Relaxed structures from a DFT study of Si on As's site at the antiphase boundary on (110) in GaAs (F-43m); after sliding sideways from the ideal structure

They can include metastable forms, forms that only their symmetry keeps from distorting, and reference structures, such as a clean host or a free molecule. Many lattices were held, and may come from another functional. Learned potentials proposed many of the starting structures, and made any amorphous part.

A periodic cell with the fault and a point defect at one site (107 As, 108 Ga and 1 Si atoms, charge -1), relaxed in r2SCAN:
216
Lattice="0 11.3437 0 -12.0318 0 0 0 0 36.1827" pbc="T T T"
Ga -10.026 2.985 0.981
Ga -6.019 2.99 0.978
Ga -2.002 2.991 0.978
As -12.03 4.41 0.957
As -8.023 4.409 0.957
As -4.01 4.405 0.955
Ga -10.027 8.666 0.974
Ga -6.015 8.669 0.972
Ga -2.006 8.67 0.972
As -8.022 10.084 0.958
As -4.011 10.088 0.956
As 0.001 10.085 0.957
Ga -12.018 0.158 2.968
Ga -8.036 0.157 2.968
Ga -4.011 0.163 2.963
As -10.027 1.592 2.995
As -6.022 1.573 2.987
As -2 1.573 2.987
Ga -8.018 5.83 2.962
Ga -4.01 5.827 2.957
Ga -0.003 5.831 2.962
As -10.026 7.246 2.98
As -6.012 7.247 2.976
As -2.009 7.248 2.976
As -12.018 4.422 4.946
As -8.035 4.422 4.946
Ga -6.026 3.019 4.995
Ga -1.995 3.02 4.996
As -4.011 4.419 4.953
Ga -10.027 8.696 4.982
Ga -6.021 8.69 4.98
Ga -2.001 8.691 4.98
As -8.016 10.097 4.967
As -4.011 10.097 4.958
As -0.005 10.098 4.967
Ga -10.027 2.964 5.073
As -6.025 1.478 6.946
As -1.997 1.478 6.946
As -10.027 7.164 6.944
As -6.018 7.162 6.946
As -2.004 7.162 6.946
Ga -11.956 0.098 7.041
Ga -8.097 0.098 7.04
Si -10.027 1.508 6.981
Ga -8.023 5.702 7.045
Ga -4.011 5.711 7.048
Ga 0.001 5.702 7.046
Ga -4.011 0.055 7.052
Ga -12.009 4.201 8.944
Ga -8.046 4.202 8.943
Ga -4.012 4.202 8.936
Ga -8.008 9.893 8.894
Ga -4.011 9.878 8.932
Ga -0.014 9.892 8.894
As -10.027 2.74 9.023
As -6.023 2.757 9.038
As -2 2.757 9.039
As -10.027 8.438 9.039
As -6.015 8.423 9.049
As -2.007 8.423 9.05
Ga -6.023 1.232 10.998
Ga -1.998 1.232 10.999
Ga -10.027 1.258 10.992
As -8.019 5.501 11.036
As -4.011 5.489 11.039
As -0.003 5.501 11.036
Ga -10.027 6.912 10.996
Ga -6.013 6.903 11.009
Ga -2.009 6.904 11.009
As -12.025 11.167 11.018
As -8.028 11.167 11.019
As -4.011 11.171 11.032
As -10.027 2.673 13.017
As -6.019 2.673 13.009
As -2.003 2.674 13.009
Ga -12.029 4.095 13.032
Ga -8.024 4.094 13.031
Ga -4.011 4.087 13.035
As -10.027 8.352 13.007
As -6.017 8.352 13.011
As -2.006 8.353 13.011
Ga -8.023 9.774 13.022
Ga -4.012 9.769 13.031
Ga 0.001 9.774 13.022
Ga -10.028 1.262 15.024
Ga -6.019 1.259 15.019
Ga -2.004 1.259 15.019
As -8.022 5.514 15.036
As -4.011 5.513 15.035
As -0.001 5.515 15.037
Ga -10.027 6.934 15.016
Ga -6.017 6.933 15.018
Ga -2.006 6.933 15.019
As -8.024 11.184 15.035
As -4.011 11.187 15.037
As 0 11.184 15.035
As -10.028 2.678 17.042
As -6.017 2.678 17.036
As -2.006 2.678 17.037
Ga -8.023 4.098 17.034
Ga -4.011 4.098 17.033
Ga -0.001 4.098 17.033
As -10.028 8.349 17.037
As -6.017 8.35 17.037
As -2.007 8.349 17.038
Ga -8.023 9.769 17.032
Ga -4.011 9.77 17.033
Ga -0.001 9.769 17.031
Ga -10.028 1.262 19.049
Ga -6.017 1.262 19.045
Ga -2.006 1.262 19.046
As -8.022 5.515 19.039
As -4.012 5.514 19.039
As -0.001 5.515 19.039
Ga -10.027 6.933 19.047
Ga -6.017 6.933 19.046
Ga -2.007 6.933 19.047
As -8.022 11.186 19.038
As -4.012 11.187 19.038
As -0.001 11.186 19.037
Ga -8.022 4.097 21.036
Ga -4.012 4.097 21.036
Ga -0.001 4.098 21.036
Ga -8.021 9.769 21.035
Ga -4.012 9.77 21.036
Ga -0.001 9.77 21.034
As -10.027 2.679 21.067
As -6.017 2.678 21.065
As -2.006 2.678 21.065
As -6.016 8.35 21.065
As -10.027 8.351 21.065
As -2.006 8.351 21.065
As -8.022 5.498 23.042
As -4.011 5.497 23.042
As -0.001 5.498 23.042
As -8.022 11.169 23.042
As -4.011 11.17 23.042
As -0.001 11.17 23.042
Ga -10.027 1.239 23.066
Ga -6.017 1.238 23.065
Ga -2.006 1.239 23.065
Ga -10.027 6.911 23.065
Ga -6.017 6.91 23.065
Ga -2.006 6.911 23.065
As -10.027 2.756 25.036
As -6.016 2.756 25.035
As -2.006 2.756 25.036
As -10.027 8.428 25.035
As -6.016 8.428 25.035
As -2.006 8.428 25.036
Ga -8.022 4.214 25.142
Ga -4.011 4.214 25.142
Ga -0.001 4.214 25.141
Ga -8.021 9.886 25.141
Ga -4.011 9.886 25.142
Ga -0.001 9.886 25.141
Ga -8.022 0.039 27.036
Ga -4.011 0.04 27.036
Ga 0 0.039 27.035
Ga -8.022 5.711 27.036
Ga -4.011 5.711 27.036
Ga -0.001 5.711 27.035
As -10.027 1.497 27.14
As -6.017 1.497 27.14
As -2.006 1.497 27.141
As -10.027 7.169 27.14
As -6.016 7.169 27.14
As -2.006 7.169 27.14
Ga -10.027 3.015 29.112
Ga -6.016 3.014 29.113
Ga -2.006 3.015 29.113
As -8.021 4.427 29.134
As -4.011 4.427 29.134
As 0 4.427 29.133
Ga -10.027 8.687 29.112
Ga -6.016 8.686 29.112
Ga -2.006 8.687 29.112
As -8.021 10.099 29.133
As -4.011 10.099 29.134
As 0 10.099 29.133
Ga -8.022 0.155 31.142
Ga -4.01 0.156 31.142
Ga 0 0.155 31.141
As -10.027 1.574 31.11
As -6.016 1.574 31.111
As -2.005 1.575 31.111
Ga -8.022 5.827 31.141
Ga -4.01 5.827 31.142
Ga 0 5.827 31.141
As -10.027 7.246 31.11
As -6.016 7.246 31.111
As -2.006 7.247 31.111
Ga -10.027 2.991 33.13
Ga -6.017 2.991 33.132
Ga -2.005 2.992 33.132
As -8.021 4.411 33.137
As -4.011 4.41 33.138
As 0 4.411 33.137
Ga -10.027 8.663 33.131
Ga -6.016 8.663 33.131
Ga -2.005 8.664 33.131
As -8.021 10.081 33.137
As -4.011 10.083 33.138
As 0 10.082 33.137
Ga -12.03 0.156 35.144
Ga -8.023 0.155 35.144
Ga -4.01 0.159 35.143
As -10.026 1.577 35.137
As -6.018 1.575 35.139
As -2.004 1.576 35.139
Ga -8.021 5.826 35.145
Ga -4.01 5.826 35.145
Ga 0 5.827 35.145
As -10.026 7.246 35.139
As -6.016 7.247 35.138
As -2.005 7.247 35.139

A periodic cell with the fault and a point defect at one site (107 As, 108 Ga and 1 Si atoms, charge -1), relaxed in r2SCAN:
216
Lattice="0 11.3437 0 -12.0318 0 0 0 0 36.1827" pbc="T T T"
As -8.017 10.083 0.948
As -4.015 10.083 0.948
Ga -10.038 2.995 0.98
Ga -6.016 3 0.976
Ga -1.994 2.994 0.98
As -8.026 4.411 0.961
As -4.006 4.411 0.961
As 0 4.425 0.955
Ga -10.023 8.669 0.974
Ga -6.016 8.663 0.969
Ga -2.009 8.669 0.974
As 0 10.083 0.955
Ga -8.026 0.16 2.949
Ga -4.005 0.16 2.949
Ga 0 0.169 2.953
As -10.02 1.576 2.989
As -6.016 1.573 2.98
As -2.012 1.576 2.989
Ga -8.03 5.836 2.967
Ga -4.001 5.836 2.967
Ga 0 5.787 3.015
As -10.038 7.247 2.969
As -6.016 7.243 2.978
As -1.994 7.247 2.969
Ga -6.016 3.032 4.975
Ga -10.095 3.063 4.98
Ga -1.937 3.064 4.98
As -8.028 4.409 4.95
As -4.004 4.409 4.951
Si 0 4.436 4.96
Ga -10.027 8.679 4.978
Ga -6.016 8.69 4.977
Ga -2.005 8.679 4.978
As -8.022 10.097 4.952
As -4.009 10.097 4.952
As 0 10.096 4.952
As -10.018 1.494 6.933
As -6.016 1.494 6.939
As -2.014 1.494 6.934
As -6.016 7.16 6.943
Ga 0 0.049 7.044
Ga -8.03 5.713 7.032
Ga -4.001 5.713 7.032
Ga 0 5.686 6.982
As -10.039 7.164 6.954
As -1.992 7.164 6.955
Ga -8.023 0.041 7.051
Ga -4.008 0.041 7.051
Ga -8.029 4.209 8.926
Ga -4.003 4.208 8.926
Ga 0 4.241 8.915
Ga -8.016 9.881 8.938
Ga -4.016 9.881 8.938
Ga 0 9.884 8.93
As -10.035 2.755 9.038
As -6.016 2.759 9.041
As -1.997 2.755 9.038
As -10.021 8.434 9.049
As -6.016 8.42 9.048
As -2.011 8.434 9.05
Ga -10.028 1.242 11
Ga -6.016 1.24 11.005
Ga -2.005 1.242 11
As -8.025 5.493 11.033
As -4.008 5.493 11.033
As -0.001 5.495 11.041
Ga -10.029 6.909 11.006
Ga -6.016 6.899 11.006
Ga -2.004 6.909 11.006
As -8.021 11.173 11.038
As -4.012 11.173 11.038
As 0 11.171 11.034
As -10.029 2.677 13.014
As -6.017 2.679 13.014
As -2.005 2.677 13.014
Ga -8.024 4.095 13.034
Ga -4.01 4.095 13.034
Ga -0.001 4.099 13.039
As -10.027 8.35 13.014
As -6.017 8.347 13.011
As -2.006 8.35 13.014
Ga -8.021 9.768 13.034
Ga -4.012 9.768 13.034
Ga -0.001 9.77 13.033
Ga -10.028 1.261 15.023
Ga -6.017 1.26 15.023
Ga -2.006 1.261 15.023
As -8.023 5.514 15.039
As -4.011 5.514 15.039
As -0.001 5.515 15.044
Ga -10.028 6.934 15.024
Ga -6.017 6.932 15.022
Ga -2.006 6.934 15.024
As -8.022 11.185 15.04
As -4.012 11.185 15.04
As -0.001 11.185 15.04
As -10.028 2.677 17.041
As -6.017 2.678 17.039
As -2.006 2.677 17.041
Ga -8.023 4.098 17.036
Ga -4.011 4.098 17.036
Ga -0.001 4.098 17.039
As -10.028 8.35 17.042
As -6.017 8.349 17.039
As -2.007 8.35 17.042
Ga -8.023 9.769 17.037
Ga -4.012 9.77 17.037
Ga -0.001 9.769 17.037
Ga -6.017 1.262 19.049
As -8.022 5.514 19.041
As -4.012 5.514 19.041
As -0.001 5.514 19.042
Ga -6.017 6.933 19.049
As -8.022 11.186 19.041
As -4.012 11.186 19.041
As -0.001 11.186 19.041
Ga -10.028 1.261 19.051
Ga -2.007 1.261 19.05
Ga -10.028 6.933 19.051
Ga -2.006 6.933 19.051
Ga -8.022 4.097 21.039
Ga -4.012 4.097 21.038
Ga -0.001 4.097 21.039
Ga -8.022 9.769 21.039
Ga -4.012 9.769 21.039
Ga -0.001 9.769 21.038
As -10.028 2.678 21.067
As -6.017 2.678 21.067
As -2.006 2.678 21.067
As -6.017 8.349 21.067
As -10.027 8.35 21.068
As -2.007 8.35 21.067
As -8.022 5.497 23.044
As -4.011 5.497 23.044
As -0.001 5.498 23.044
As -8.022 11.169 23.044
As -4.012 11.169 23.044
As -0.001 11.17 23.044
Ga -10.027 1.238 23.068
Ga -6.017 1.238 23.068
Ga -2.007 1.238 23.068
Ga -10.027 6.91 23.068
Ga -6.017 6.909 23.068
Ga -2.006 6.91 23.068
As -10.027 2.756 25.037
As -6.017 2.756 25.036
As -2.006 2.756 25.037
As -10.027 8.428 25.037
As -6.017 8.427 25.037
As -2.007 8.428 25.037
Ga -8.022 4.214 25.144
Ga -4.011 4.214 25.144
Ga -0.001 4.213 25.143
Ga -8.022 9.885 25.144
Ga -4.012 9.886 25.144
Ga -0.001 9.885 25.143
Ga -8.022 0.039 27.038
Ga -4.012 0.039 27.038
Ga -0.001 0.039 27.037
Ga -8.022 5.711 27.038
Ga -4.011 5.711 27.038
Ga -0.001 5.711 27.035
As -10.027 1.496 27.141
As -6.017 1.497 27.141
As -2.006 1.496 27.141
As -10.027 7.168 27.141
As -6.017 7.168 27.142
As -2.006 7.169 27.141
Ga -10.027 3.014 29.114
Ga -6.016 3.015 29.114
Ga -2.006 3.014 29.114
As -8.022 4.427 29.135
As -4.011 4.427 29.135
As 0 4.427 29.131
Ga -10.027 8.687 29.114
Ga -6.016 8.685 29.114
Ga -2.006 8.687 29.114
As -8.021 10.099 29.134
As -4.012 10.099 29.134
As -0.001 10.098 29.134
Ga -8.021 0.156 31.142
Ga -4.011 0.155 31.142
Ga 0 0.155 31.143
As -10.027 1.574 31.111
As -6.016 1.575 31.112
As -2.006 1.573 31.111
Ga -8.023 5.828 31.144
Ga -4.01 5.828 31.144
Ga 0 5.827 31.138
As -10.027 7.247 31.111
As -6.016 7.246 31.112
As -2.005 7.247 31.111
Ga -10.028 2.992 33.131
Ga -6.016 2.995 33.13
Ga -2.004 2.992 33.131
As -8.023 4.411 33.138
As -4.009 4.411 33.138
As 0 4.411 33.13
Ga -10.026 8.664 33.133
Ga -6.016 8.663 33.133
Ga -2.006 8.664 33.133
As -8.021 10.083 33.138
As -4.011 10.083 33.138
As 0 10.082 33.138
Ga -8.021 0.162 35.141
Ga -4.011 0.162 35.141
Ga 0 0.158 35.145
As -10.027 1.579 35.139
As -6.016 1.582 35.137
As -2.005 1.578 35.139
Ga -8.025 5.826 35.148
Ga -4.007 5.826 35.148
Ga 0 5.823 35.141
As -10.028 7.248 35.138
As -6.016 7.242 35.137
As -2.004 7.247 35.138

A periodic cell with the fault and a point defect at one site (107 As, 108 Ga and 1 Si atoms, charge -1), relaxed in r2SCAN:
216
Lattice="0 11.3437 0 -12.0318 0 0 0 0 36.1827" pbc="T T T"
As -12.021 4.414 0.944
As -8.033 4.413 0.944
Ga -10.027 2.955 1.036
Ga -6.026 3.001 0.979
Ga -1.995 3.001 0.98
As -4.011 4.407 0.952
Ga -10.026 8.679 0.966
Ga -6.018 8.67 0.961
Ga -2.003 8.67 0.961
As -8.013 10.082 0.964
As -4.011 10.085 0.955
As -0.008 10.083 0.964
Ga -8.021 5.826 2.948
Ga -4.01 5.833 2.948
Ga -0.001 5.826 2.948
Ga -11.967 0.202 2.951
Ga -8.086 0.202 2.951
Ga -4.011 0.177 2.951
Si -10.027 1.57 2.978
As -6.024 1.56 2.976
As -1.997 1.56 2.976
As -10.027 7.248 2.975
As -6.016 7.248 2.974
As -2.006 7.248 2.974
Ga -10.026 2.978 4.904
As -4.011 4.422 4.948
As -8.012 10.094 4.939
As -4.011 10.096 4.947
As -0.009 10.094 4.939
Ga -6.026 3.022 4.958
Ga -1.995 3.022 4.959
As -12.021 4.43 4.956
As -8.032 4.43 4.956
Ga -10.026 8.698 4.973
Ga -6.019 8.687 4.978
Ga -2.003 8.688 4.978
As -10.027 1.517 6.933
As -6.022 1.494 6.934
As -2 1.494 6.934
As -10.027 7.167 6.941
As -6.013 7.163 6.949
As -2.009 7.163 6.949
Ga -12.018 0.041 7.029
Ga -8.036 0.041 7.03
Ga -4.011 0.045 7.036
Ga -8.02 5.712 7.039
Ga -4.011 5.705 7.043
Ga -0.002 5.712 7.039
Ga -12.027 4.209 8.931
Ga -8.027 4.209 8.932
Ga -4.011 4.203 8.932
Ga -8.023 9.89 8.927
Ga -4.011 9.889 8.931
Ga 0.001 9.888 8.926
As -6.02 2.751 9.04
As -2.003 2.751 9.04
As -10.026 8.428 9.044
As -6.015 8.432 9.046
As -2.007 8.432 9.046
As -10.027 2.748 9.052
Ga -10.027 1.237 11.013
Ga -6.018 1.236 11.005
Ga -2.003 1.236 11.006
As -8.021 5.497 11.036
As -4.011 5.495 11.033
As -0.001 5.496 11.035
Ga -10.027 6.908 11.006
Ga -6.016 6.909 11.006
Ga -2.006 6.909 11.006
As -8.023 11.167 11.037
As -4.011 11.17 11.037
As 0.001 11.166 11.036
As -10.027 2.677 13.019
As -6.017 2.676 13.013
As -2.005 2.677 13.013
Ga -8.022 4.096 13.036
Ga -4.011 4.095 13.035
Ga -0.001 4.097 13.036
As -10.027 8.348 13.014
As -6.016 8.347 13.015
As -2.006 8.348 13.015
Ga -8.021 9.766 13.036
Ga -4.011 9.767 13.036
Ga -0.001 9.767 13.036
Ga -10.027 1.261 15.028
Ga -6.017 1.259 15.024
Ga -2.006 1.26 15.024
As -8.022 5.513 15.041
As -4.011 5.512 15.04
As -0.001 5.514 15.041
Ga -10.027 6.932 15.025
Ga -6.016 6.931 15.026
Ga -2.006 6.932 15.026
As -8.022 11.184 15.04
As -4.011 11.185 15.04
As -0.001 11.185 15.04
As -10.027 2.677 17.044
As -6.017 2.677 17.04
As -2.006 2.676 17.041
Ga -8.022 4.096 17.039
Ga -4.011 4.096 17.038
Ga -0.001 4.097 17.039
As -10.027 8.348 17.042
As -6.016 8.349 17.041
As -2.006 8.348 17.042
Ga -8.022 9.768 17.039
Ga -4.011 9.769 17.039
Ga -0.001 9.769 17.038
As -8.022 5.513 19.042
As -4.011 5.513 19.041
As -0.001 5.513 19.041
As -8.022 11.185 19.042
As -4.011 11.185 19.042
As -0.001 11.185 19.042
Ga -10.027 1.26 19.054
Ga -6.017 1.26 19.051
Ga -2.006 1.26 19.053
Ga -10.027 6.932 19.053
Ga -6.016 6.932 19.051
Ga -2.006 6.932 19.053
Ga -8.021 4.096 21.041
Ga -4.011 4.096 21.04
Ga -0.001 4.097 21.04
Ga -8.021 9.768 21.04
Ga -4.012 9.768 21.041
Ga -0.001 9.768 21.04
As -10.027 2.678 21.068
As -6.017 2.676 21.068
As -2.006 2.677 21.068
As -10.027 8.349 21.068
As -6.016 8.348 21.068
As -2.006 8.349 21.068
As -8.022 5.496 23.045
As -4.011 5.496 23.045
As -0.001 5.497 23.045
As -8.022 11.168 23.045
As -4.011 11.168 23.045
As -0.001 11.169 23.045
Ga -10.027 1.237 23.07
Ga -6.017 1.237 23.07
Ga -2.006 1.238 23.07
Ga -10.027 6.909 23.07
Ga -6.016 6.908 23.07
Ga -2.006 6.909 23.07
As -10.027 2.755 25.036
As -6.016 2.754 25.038
As -2.006 2.755 25.038
As -10.027 8.427 25.038
As -6.016 8.427 25.037
As -2.006 8.427 25.038
Ga -8.021 4.213 25.146
Ga -4.011 4.213 25.146
Ga 0 4.213 25.145
Ga -8.021 9.885 25.146
Ga -4.011 9.885 25.146
Ga -0.001 9.885 25.146
Ga -8.022 0.039 27.04
Ga -4.011 0.039 27.04
Ga 0 0.039 27.04
Ga -8.021 5.711 27.04
Ga -4.011 5.71 27.04
Ga 0 5.711 27.039
As -10.027 1.497 27.141
As -6.017 1.496 27.143
As -2.005 1.496 27.143
As -10.027 7.168 27.142
As -6.016 7.168 27.142
As -2.006 7.168 27.142
Ga -10.027 3.015 29.114
Ga -6.017 3.015 29.117
Ga -2.005 3.015 29.117
As -8.022 4.428 29.135
As -4.011 4.427 29.136
As 0 4.428 29.135
Ga -10.027 8.685 29.116
Ga -6.016 8.686 29.116
Ga -2.006 8.686 29.115
As -8.021 10.098 29.135
As -4.011 10.099 29.136
As 0 10.098 29.135
Ga -8.023 0.155 31.144
Ga -4.011 0.16 31.143
Ga 0.001 0.155 31.144
As -10.027 1.575 31.107
As -6.018 1.575 31.112
As -2.004 1.575 31.112
Ga -8.021 5.827 31.146
Ga -4.01 5.827 31.145
Ga 0 5.827 31.145
As -10.027 7.246 31.113
As -6.016 7.246 31.112
As -2.006 7.247 31.112
Ga -10.027 2.986 33.133
Ga -6.019 2.991 33.136
Ga -2.002 2.991 33.136
As -12.03 4.411 33.138
As -8.023 4.41 33.139
As -4.011 4.405 33.137
Ga -10.027 8.667 33.133
Ga -6.015 8.67 33.13
Ga -2.007 8.671 33.129
As -8.021 10.085 33.14
As -4.011 10.09 33.138
As 0 10.086 33.14
Ga -4.011 0.166 35.146
As -10.027 1.591 35.143
As -6.022 1.576 35.143
As -2 1.577 35.144
Ga -8.017 5.833 35.144
Ga -4.01 5.826 35.139
Ga -0.004 5.834 35.144
As -10.026 7.249 35.137
As -6.01 7.248 35.13
As -2.011 7.249 35.13
Ga -12.02 0.158 35.152
Ga -8.033 0.157 35.152

A periodic cell with the fault and a point defect at one site (107 As, 108 Ga and 1 Si atoms, charge -1), relaxed in r2SCAN:
216
Lattice="0 11.3437 0 -12.0318 0 0 0 0 36.1827" pbc="T T T"
Ga -10.092 3.042 0.963
Ga -6.015 3.015 0.963
Ga -1.938 3.042 0.963
As -8.029 4.398 0.951
As -4.002 4.398 0.95
Si 0 4.412 0.951
Ga -10.026 8.662 0.962
Ga -6.015 8.672 0.962
Ga -2.004 8.662 0.962
As -8.022 10.086 0.95
As -4.009 10.085 0.951
As 0 10.086 0.951
Ga 0 0.171 2.947
Ga -8.031 5.837 2.931
Ga -4 5.837 2.931
Ga 0 5.792 2.88
Ga -8.024 0.162 2.95
Ga -4.007 0.162 2.95
As -10.019 1.575 2.965
As -6.015 1.576 2.971
As -2.013 1.576 2.965
As -10.038 7.249 2.982
As -6.015 7.244 2.973
As -1.993 7.249 2.982
As -8.026 4.429 4.941
As -4.006 4.429 4.941
As 0 4.447 4.946
As 0 10.099 4.948
Ga -10.039 3.019 4.958
Ga -6.016 3.024 4.964
Ga -1.993 3.019 4.958
Ga -10.022 8.692 4.965
Ga -6.016 8.683 4.97
Ga -2.009 8.692 4.965
As -8.015 10.098 4.955
As -4.017 10.098 4.955
As -10.027 1.501 6.938
As -6.016 1.503 6.941
As -2.005 1.501 6.938
As -10.029 7.17 6.94
As -6.016 7.161 6.942
As -2.003 7.17 6.941
Ga -8.021 0.046 7.042
Ga -4.011 0.046 7.042
Ga 0 0.043 7.038
Ga -8.026 5.71 7.035
Ga -4.006 5.71 7.035
Ga 0 5.707 7.044
Ga -8.024 4.215 8.932
Ga -4.008 4.215 8.932
Ga 0 4.216 8.939
Ga -8.021 9.887 8.933
Ga -4.011 9.887 8.933
Ga 0 9.887 8.931
As -10.028 2.756 9.046
As -6.016 2.761 9.046
As -2.005 2.756 9.046
As -10.026 8.429 9.044
As -6.016 8.428 9.043
As -2.006 8.429 9.045
Ga -10.027 1.238 11.009
Ga -6.016 1.239 11.008
Ga -2.006 1.238 11.009
As -8.022 5.499 11.036
As -4.011 5.499 11.036
As -0.001 5.499 11.042
Ga -10.027 6.912 11.009
Ga -6.016 6.91 11.008
Ga -2.006 6.912 11.009
As -8.021 11.17 11.038
As -4.012 11.17 11.038
As -0.001 11.169 11.037
As -10.028 2.678 13.015
As -6.017 2.678 13.015
As -2.006 2.678 13.015
Ga -8.022 4.097 13.037
Ga -4.011 4.097 13.037
Ga -0.001 4.098 13.041
As -6.017 8.349 13.015
As -10.027 8.35 13.016
As -2.006 8.35 13.016
Ga -8.021 9.769 13.039
Ga -4.012 9.769 13.039
Ga -0.001 9.77 13.038
Ga -10.027 1.261 15.027
Ga -6.016 1.26 15.026
Ga -2.006 1.261 15.027
As -8.022 5.513 15.041
As -4.011 5.513 15.041
As -0.001 5.514 15.044
Ga -10.027 6.933 15.028
Ga -6.017 6.931 15.027
Ga -2.006 6.933 15.028
As -8.022 11.185 15.042
As -4.011 11.185 15.042
As -0.001 11.186 15.042
As -10.027 2.676 17.043
As -6.016 2.677 17.041
As -2.006 2.676 17.043
Ga -8.022 4.096 17.04
Ga -4.011 4.096 17.04
Ga -0.001 4.097 17.041
As -10.027 8.348 17.043
As -6.016 8.348 17.041
As -2.006 8.348 17.043
Ga -8.022 9.768 17.041
Ga -4.011 9.768 17.041
Ga -0.001 9.769 17.04
As -8.022 5.512 19.042
As -4.011 5.512 19.042
As 0 5.513 19.042
As -8.021 11.184 19.042
As -4.011 11.184 19.043
As 0 11.184 19.042
Ga -10.027 1.259 19.054
Ga -6.016 1.26 19.053
Ga -2.006 1.259 19.054
Ga -10.027 6.931 19.054
Ga -6.016 6.931 19.053
Ga -2.006 6.931 19.054
Ga -8.021 4.094 21.042
Ga -4.011 4.094 21.042
Ga 0 4.095 21.041
Ga -8.021 9.766 21.042
Ga -4.011 9.766 21.042
Ga 0 9.767 21.042
As -10.027 2.676 21.069
As -6.016 2.675 21.068
As -2.005 2.676 21.069
As -10.027 8.348 21.069
As -6.016 8.346 21.069
As -2.006 8.348 21.069
As -8.021 5.494 23.046
As -4.01 5.494 23.046
As 0 5.495 23.044
As -8.021 11.166 23.045
As -4.011 11.166 23.045
As 0 11.167 23.046
Ga -10.026 1.235 23.072
Ga -6.016 1.235 23.072
Ga -2.005 1.235 23.072
Ga -10.026 6.907 23.072
Ga -6.016 6.906 23.072
Ga -2.005 6.907 23.072
As -10.026 2.752 25.038
As -6.016 2.753 25.038
As -2.005 2.753 25.038
As -10.026 8.425 25.038
As -6.016 8.424 25.038
As -2.006 8.425 25.038
Ga -8.021 4.21 25.149
Ga -4.01 4.211 25.149
Ga 0 4.211 25.145
Ga -8.02 9.882 25.147
Ga -4.011 9.882 25.147
Ga 0 9.882 25.148
Ga -8.02 0.036 27.041
Ga -4.011 0.036 27.041
Ga 0 0.035 27.042
Ga -8.021 5.709 27.042
Ga -4.009 5.709 27.042
Ga 0 5.709 27.037
As -10.026 1.493 27.143
As -6.015 1.494 27.143
As -2.005 1.493 27.143
As -10.026 7.166 27.143
As -6.015 7.165 27.143
As -2.005 7.166 27.142
Ga -10.027 3.012 29.117
Ga -6.015 3.015 29.117
Ga -2.003 3.012 29.117
As -8.022 4.425 29.137
As -4.008 4.425 29.137
As 0.001 4.425 29.129
Ga -10.025 8.684 29.119
Ga -6.015 8.683 29.119
Ga -2.005 8.684 29.119
As -8.02 10.097 29.136
As -4.011 10.097 29.136
As 0.001 10.096 29.137
Ga -8.02 0.16 31.142
Ga -4.011 0.16 31.142
Ga 0.001 0.156 31.145
As -10.026 1.575 31.114
As -6.015 1.579 31.113
As -2.004 1.575 31.114
Ga -8.024 5.824 31.149
Ga -4.007 5.824 31.149
Ga 0.001 5.82 31.142
As -10.028 7.244 31.113
As -6.015 7.238 31.111
As -2.003 7.244 31.113
Ga -10.037 2.993 33.139
Ga -6.015 3 33.135
Ga -1.993 2.993 33.139
As -8.025 4.41 33.144
As -4.005 4.41 33.144
As 0.001 4.424 33.138
Ga -10.022 8.669 33.133
Ga -6.015 8.661 33.128
Ga -2.009 8.669 33.133
As -8.015 10.082 33.131
As -4.015 10.082 33.131
As 0.001 10.082 33.138
Ga -8.024 0.162 35.132
Ga -4.007 0.161 35.132
Ga 0.001 0.17 35.137
As -10.018 1.576 35.146
As -6.015 1.577 35.139
As -2.012 1.576 35.146
As -10.038 7.249 35.127
As -6.015 7.245 35.136
As -1.992 7.249 35.127
Ga -8.031 5.836 35.151
Ga -4 5.836 35.15
Ga 0.001 5.788 35.2
